Relaxed crystal structures

Hf5O2 (C2/c), relaxed in r2SCAN:
{"group": "C2/c", "cell": {"a": 14.016, "b": 5.618, "c": 6.007, "beta": 104.7}, "sites": [["Hf", "4e", 0, 0.0914, 0.25], ["Hf", "8f", 0.102, 0.4164, 0.9499], ["Hf", "8f", 0.1993, 0.0847, 0.6543], ["O", "8f", 0.1514, 0.2465, 0.3008]]}

Hf4AlSi (I422), relaxed in r2SCAN:
{"group": "I422", "cell": {"a": 6.671, "c": 5.217}, "sites": [["Hf", "8j", 0.1541, 0.6541, 0.25], ["Al", "2a", 0, 0, 0], ["Si", "2b", 0, 0, 0.5]]}

Hf4AlSi (P4/mcc), relaxed in r2SCAN:
{"group": "P4/mcc", "cell": {"a": 6.67, "c": 5.226}, "sites": [["Hf", "8m", 0.1594, 0.6487, 0], ["Al", "2a", 0, 0, 0.25], ["Si", "2c", 0.5, 0.5, 0.25]]}

HfIrGa (P-62m), relaxed in r2SCAN:
{"group": "P-62m", "cell": {"a": 7.363, "c": 3.191}, "sites": [["Hf", "3f", 0.3854, 0, 0], ["Ir", "1a", 0, 0, 0], ["Ir", "2d", "1/3", "2/3", 0.5], ["Ga", "3g", 0.7209, 0, 0.5]]}

HfIrGa (Pnma), relaxed in r2SCAN:
{"group": "Pnma", "cell": {"a": 6.378, "b": 4.281, "c": 7.447}, "sites": [["Hf", "4c", 0.015, 0.25, 0.6857], ["Ga", "4c", 0.1531, 0.25, 0.0662], ["Ir", "4c", 0.7502, 0.25, 0.1065]]}

HfIrGa (P-62m), relaxed in PBEsol:
{"group": "P-62m", "cell": {"a": 7.347, "c": 3.151}, "sites": [["Hf", "3f", 0.3844, 0, 0], ["Ir", "1a", 0, 0, 0], ["Ir", "2d", "1/3", "2/3", 0.5], ["Ga", "3g", 0.719, 0, 0.5]]}

DyHf4Ru5 (P4/mmm), relaxed in r2SCAN:
{"group": "P4/mmm", "cell": {"a": 3.251, "c": 16.413}, "sites": [["Dy", "1a", 0, 0, 0], ["Hf", "2g", 0, 0, 0.2034], ["Hf", "2g", 0, 0, 0.4013], ["Ru", "1d", 0.5, 0.5, 0.5], ["Ru", "2h", 0.5, 0.5, 0.1126], ["Ru", "2h", 0.5, 0.5, 0.3055]]}

DyHf4Ru5 (R-3m), relaxed in r2SCAN:
{"group": "R-3m", "cell": {"a": 4.6, "c": 28.326}, "sites": [["Dy", "3a", 0, 0, 0], ["Hf", "6c", 0, 0, 0.1997], ["Hf", "6c", 0, 0, 0.4013], ["Ru", "6c", 0, 0, 0.1028], ["Ru", "6c", 0, 0, 0.2971], ["Ru", "3b", 0, 0, 0.5]]}
